Relaxed point defects in CuIrBe4 (F-43m)

Each is one defect in a periodic cell, named by the atoms that it adds and removes. Nearby atoms may have rearranged, and its site needn't be the most stable one. Unless it was free, the lattice is the bulk crystal's, which may come from another functional.

One interstitial H atom (Be32Cu8HIr8), relaxed in r2SCAN with the lattice free:
49
Lattice="6.0616 0 -6.0616 0.0016 -6.0701 6.0632 -6.0726 -0.0077 -6.0726" pbc="T T T"
Be 0.754 -0.757 -9.862
Be -0.763 -0.757 -8.345
Ir 1.494 -1.493 -7.605
H 1.939 -3.015 -7.159
Be 0.668 -3.889 -6.827
Be -0.777 -2.287 -6.828
Be -2.28 -0.772 -6.83
Be 3.794 -0.759 -6.826
Cu 3.136 -3.027 -5.963
Be -0.777 -3.794 -5.312
Be 0.736 -2.292 -5.299
Be -3.792 -0.772 -5.318
Be 2.273 -0.759 -5.305
Ir 1.512 -4.558 -4.569
Ir -1.518 -1.526 -4.555
Ir 4.571 -1.491 -4.528
Be -0.765 -5.315 -3.803
Be -2.275 -3.794 -3.815
Be 3.791 -3.805 -3.783
Be -3.791 -2.287 -3.814
Be 2.272 -2.283 -3.793
Be 0.75 -0.77 -3.801
Cu -0.003 -3.053 -3.04
Cu 3.03 -0.011 -3.035
Be -3.789 -3.889 -2.369
Be 0.747 -5.298 -2.29
Be 2.274 -3.792 -2.279
Be -2.262 -2.292 -2.301
Be 3.794 -2.279 -2.279
Be -0.763 -0.77 -2.287
Ir -1.532 -4.558 -1.526
Ir 4.544 -4.563 -1.524
Ir 1.512 -1.529 -1.525
Be -3.798 -5.341 -0.774
Be 2.266 -5.323 -0.772
Be 0.758 -3.792 -0.764
Be -0.755 -2.283 -0.765
Cu -0.008 -6.065 -0.011
Cu 3.032 -3.034 -0.005
Cu 0.002 -0.011 -0.008
Be -2.28 -5.318 0.745
Be 3.786 -5.312 0.748
Be -0.746 -3.805 0.754
Be 0.759 -2.279 0.756
Ir 1.513 -4.563 1.507
Be -0.761 -5.327 2.263
Cu -3.035 -6.065 3.016
Cu -0.01 -3.045 3.014
Be 0.749 -5.342 3.774
